Relaxed structures from a DFT study of these cases:
- interstitial H in TaN (P-62m)
- a neutral N vacancy in TaN (P-62m)
- H trapped at a vacancy of N in TaN (P-62m)
- a neutral Ta vacancy in TaN (P-62m); the lowest of the inequivalent Ta sites
- H trapped at a vacancy of Ta in TaN (P-62m); the lowest of the inequivalent Ta sites
- H migration by the interstitial mechanism in TaN (P-62m)

They can include metastable forms, forms that only their symmetry keeps from distorting, and reference structures, such as a clean host or a free molecule. Many lattices were held, and may come from another functional. Learned potentials proposed many of the starting structures, and made any amorphous part.

A supercell (1 H, 48 N and 48 Ta atoms), relaxed in r2SCAN:
97
Lattice="5.2104 -9.0247 0 -5.2104 -9.0247 0 0 0 -11.6517" pbc="T T T"
N -1.02 -7.261 -11.645
Ta 0 -15.043 -10.196
Ta -0.006 -12.027 -10.197
Ta -2.608 -10.537 -10.197
Ta 2.604 -10.526 -10.197
Ta -2.614 -7.559 -10.196
Ta 2.612 -7.521 -10.197
Ta 0.039 -6.032 -10.196
H -1.995 -5.572 -10.196
Ta -0.001 -3.006 -10.197
N 1.577 -15.306 -8.732
Ta -2.598 -13.534 -8.739
N -0.556 -13.535 -8.74
Ta 2.597 -13.516 -8.706
N 1.577 -11.758 -8.735
N -1.024 -10.793 -8.739
N 4.185 -10.795 -8.74
N -3.167 -9.026 -8.741
Ta 0.006 -9.028 -8.741
N 2.047 -9.024 -8.738
N -1.02 -7.261 -8.748
N 4.189 -7.255 -8.739
N 1.586 -6.279 -8.742
N -0.555 -4.508 -8.732
N 1.581 -2.744 -8.74
Ta -0.001 -0.001 -8.74
Ta -0.003 -15.043 -7.282
Ta -0.004 -12.028 -7.281
Ta -2.607 -10.533 -7.283
Ta 2.604 -10.527 -7.281
Ta -2.606 -7.52 -7.28
Ta 2.606 -7.518 -7.282
Ta 0.001 -6.02 -7.28
Ta 0 -3.003 -7.282
N 1.583 -15.303 -5.827
Ta -2.602 -13.536 -5.828
N -0.559 -13.536 -5.827
Ta 2.605 -13.531 -5.823
N 1.579 -11.763 -5.823
N -1.025 -10.791 -5.827
N 4.187 -10.793 -5.827
Ta -5.208 -9.024 -5.827
N -3.166 -9.024 -5.827
Ta 0.002 -9.022 -5.827
N 2.045 -9.022 -5.827
N -1.024 -7.254 -5.828
N 4.188 -7.255 -5.827
N 1.582 -6.28 -5.827
N -0.561 -4.511 -5.827
N 1.582 -2.744 -5.827
Ta -0.001 -15.043 -4.371
Ta -0.004 -12.027 -4.371
Ta -2.608 -10.531 -4.371
Ta 2.604 -10.528 -4.371
Ta -2.607 -7.517 -4.371
Ta 2.604 -7.515 -4.371
Ta -0.001 -6.018 -4.371
Ta -0.002 -3.005 -4.371
N 1.583 -15.303 -2.915
Ta -2.602 -13.536 -2.914
N -0.559 -13.536 -2.914
Ta 2.605 -13.531 -2.918
N 1.579 -11.763 -2.918
N -1.025 -10.791 -2.915
N 4.187 -10.793 -2.914
Ta -5.208 -9.024 -2.914
N -3.166 -9.024 -2.914
Ta 0.002 -9.022 -2.914
N 2.045 -9.022 -2.915
N -1.024 -7.254 -2.914
N 4.188 -7.255 -2.914
N 1.582 -6.28 -2.914
N -0.561 -4.511 -2.915
N 1.582 -2.744 -2.915
Ta -0.003 -15.043 -1.46
Ta -0.004 -12.028 -1.461
Ta -2.607 -10.533 -1.459
Ta 2.604 -10.527 -1.461
Ta -2.606 -7.52 -1.461
Ta 2.606 -7.518 -1.459
Ta 0.001 -6.02 -1.461
Ta 0 -3.003 -1.46
N 1.577 -15.306 -0.009
Ta -2.598 -13.534 -0.002
N -0.556 -13.535 -0.002
Ta 2.596 -13.516 -0.035
N 1.577 -11.758 -0.006
N -1.024 -10.794 -0.003
N 4.185 -10.795 -0.002
N -3.167 -9.026 0
Ta 0.005 -9.028 0
N 2.047 -9.024 -0.003
N 4.189 -7.255 -0.003
N 1.586 -6.279 0.001
N -0.555 -4.508 -0.009
N 1.581 -2.744 -0.002
Ta -0.001 -0.001 -0.002

A supercell (1 H, 47 N and 48 Ta atoms), relaxed in r2SCAN:
96
Lattice="5.2104 -9.0247 0 -5.2104 -9.0247 0 0 0 -11.6517" pbc="T T T"
Ta -0.018 -15.042 -10.2
Ta 0.002 -12.034 -10.2
Ta -2.559 -10.525 -10.203
Ta 2.616 -10.53 -10.197
Ta -2.619 -7.516 -10.195
Ta 2.607 -7.51 -10.198
Ta -0.006 -6.03 -10.195
Ta -0.02 -3.067 -10.204
Ta 2.587 -4.486 -8.753
N 1.57 -15.302 -8.74
N -0.575 -13.533 -8.743
N 1.585 -11.772 -8.742
N -1.012 -10.796 -8.727
N 4.182 -10.786 -8.727
N -3.172 -9.02 -8.729
Ta 0.005 -9.03 -8.737
N 2.048 -9.021 -8.741
N -1.03 -7.266 -8.739
N 4.185 -7.259 -8.741
N 1.58 -6.273 -8.74
Ta -2.602 -4.517 -8.737
N -0.565 -4.531 -8.723
N 1.565 -2.728 -8.719
Ta 0.001 -0.005 -8.743
Ta -0.01 -15.044 -7.284
Ta -0.002 -12.032 -7.281
Ta -2.613 -10.534 -7.279
Ta 2.603 -10.53 -7.282
Ta -2.617 -7.516 -7.282
Ta 2.599 -7.513 -7.284
Ta -0.007 -6.029 -7.281
Ta -0.009 -3.003 -7.28
N 1.573 -15.303 -5.827
N -0.566 -13.538 -5.827
N 1.581 -11.771 -5.827
N -1.025 -10.792 -5.827
N 4.183 -10.788 -5.827
N -3.171 -9.024 -5.827
Ta 0.003 -9.024 -5.827
N 2.044 -9.022 -5.827
Ta 5.208 -9.021 -5.827
N -1.03 -7.263 -5.827
N 4.181 -7.255 -5.827
N 1.579 -6.279 -5.827
Ta -2.607 -4.514 -5.827
N -0.565 -4.517 -5.827
Ta 2.605 -4.513 -5.827
N 1.576 -2.746 -5.827
Ta -0.01 -15.044 -4.369
Ta -0.002 -12.032 -4.372
Ta -2.613 -10.534 -4.374
Ta 2.603 -10.53 -4.371
Ta -2.617 -7.516 -4.371
Ta 2.599 -7.513 -4.369
Ta -0.007 -6.029 -4.372
Ta -0.009 -3.003 -4.373
N 1.57 -15.302 -2.913
N -0.575 -13.533 -2.911
N 1.585 -11.772 -2.911
N -1.012 -10.796 -2.926
N 4.182 -10.786 -2.926
N -3.172 -9.02 -2.925
Ta 0.005 -9.03 -2.916
N 2.048 -9.021 -2.913
N -1.03 -7.267 -2.914
N 4.185 -7.259 -2.912
N 1.58 -6.273 -2.913
Ta -2.602 -4.517 -2.916
N -0.565 -4.531 -2.93
Ta 2.587 -4.486 -2.901
N 1.565 -2.728 -2.934
Ta 0.001 -0.005 -2.911
Ta -0.018 -15.042 -1.453
Ta 0.001 -12.034 -1.453
Ta 2.616 -10.53 -1.456
Ta -2.619 -7.516 -1.458
Ta 2.607 -7.51 -1.455
Ta -0.006 -6.03 -1.458
Ta -2.559 -10.525 -1.45
Ta -0.02 -3.067 -1.449
N 1.565 -15.314 -0.001
Ta 2.594 -13.553 -0.001
N -0.606 -13.528 -0.001
N 1.59 -11.775 -0.001
H -3.35 -11.548 -0.003
N -0.98 -10.77 -0.001
N -3.141 -9.043 -0.001
Ta 0.025 -9.019 -0.001
N 2.066 -9.025 -0.001
N -1.029 -7.266 -0.001
N 4.194 -7.273 -0.001
N 1.589 -6.263 -0.001
N -0.584 -4.545 -0.001
Ta 2.523 -4.425 -0.001
N -1.004 -1.815 -0.001
Ta 0.022 -0.038 -0.001

A supercell (1 H, 48 N and 47 Ta atoms), relaxed in r2SCAN:
96
Lattice="5.2104 -9.0247 0 -5.2104 -9.0247 0 0 0 -11.6517" pbc="T T T"
N -1.02 -16.279 -11.647
N -0.565 -13.537 -11.643
N 1.585 -11.766 -11.64
N -3.583 -11.738 -11.609
N 4.151 -10.752 -11.594
Ta 5.201 -9.036 -11.637
N -3.623 -6.283 -11.648
N -0.553 -4.569 -11.59
Ta -2.578 -4.522 -11.634
Ta 0 -3.006 -10.295
Ta 0.003 -15.04 -10.195
Ta 0.009 -12.031 -10.195
Ta -2.591 -10.532 -10.194
Ta 2.602 -10.514 -10.19
Ta -2.612 -7.523 -10.198
Ta 2.602 -7.513 -10.199
Ta -0.006 -6.029 -10.193
N 1.582 -15.306 -8.736
Ta -2.604 -13.531 -8.738
N -0.561 -13.534 -8.74
N 1.588 -11.772 -8.732
N -1.012 -10.793 -8.733
N -3.17 -9.024 -8.733
Ta 0.005 -9.024 -8.739
N 2.043 -9.015 -8.732
N -1.028 -7.261 -8.734
N 4.188 -7.252 -8.739
N 1.587 -6.275 -8.734
Ta -2.598 -4.515 -8.734
N -0.561 -4.507 -8.746
N 1.58 -2.745 -8.747
N -1.017 -1.768 -8.746
Ta 0 0 -8.739
Ta -0.003 -15.041 -7.282
Ta 0.003 -12.031 -7.282
Ta -2.608 -10.536 -7.282
Ta 2.612 -10.53 -7.282
Ta -2.611 -7.52 -7.282
Ta 2.605 -7.509 -7.282
Ta -0.005 -6.012 -7.282
Ta 0.002 -3.003 -7.282
N 1.583 -15.306 -5.829
Ta -2.604 -13.531 -5.827
N -0.561 -13.534 -5.824
N 1.588 -11.772 -5.833
N -1.012 -10.793 -5.832
N -3.17 -9.024 -5.831
Ta 0.005 -9.024 -5.826
N 2.043 -9.015 -5.833
N -1.028 -7.261 -5.83
N 4.188 -7.252 -5.826
N 1.587 -6.275 -5.83
Ta -2.598 -4.515 -5.83
N -0.561 -4.507 -5.819
N 1.58 -2.745 -5.817
N -1.017 -1.768 -5.819
Ta 0 0 -5.826
Ta 0.003 -15.04 -4.37
Ta 0.009 -12.031 -4.369
Ta -2.591 -10.532 -4.37
Ta 2.602 -10.514 -4.375
Ta -2.611 -7.523 -4.367
Ta 2.602 -7.513 -4.366
Ta -0.006 -6.029 -4.371
Ta 0 -3.006 -4.27
N -3.583 -11.738 -2.956
N 4.151 -10.752 -2.971
N -0.553 -4.569 -2.974
N -1.02 -16.279 -2.918
Ta -2.617 -13.509 -2.909
N -0.565 -13.537 -2.922
N 1.585 -11.766 -2.925
N -1.012 -10.792 -2.907
N -3.177 -9.041 -2.901
Ta 0.005 -9.023 -2.911
N 2.048 -9.023 -2.905
Ta 5.201 -9.036 -2.927
N -1.024 -7.264 -2.904
N -3.623 -6.283 -2.917
N 1.578 -6.267 -2.901
Ta -2.578 -4.522 -2.93
Ta -0.005 -15.036 -1.456
Ta 0.008 -12.032 -1.456
Ta -2.642 -10.598 -1.456
Ta 2.697 -10.554 -1.457
Ta -2.608 -7.527 -1.456
Ta 2.602 -7.52 -1.456
Ta -0.018 -5.943 -1.456
H -1.916 -3.436 -1.456
Ta -2.617 -13.509 -0.004
N -1.012 -10.792 -0.005
N -3.177 -9.041 -0.012
Ta 0.005 -9.023 -0.002
N 2.048 -9.023 -0.008
N -1.024 -7.264 -0.009
N 1.578 -6.267 -0.011
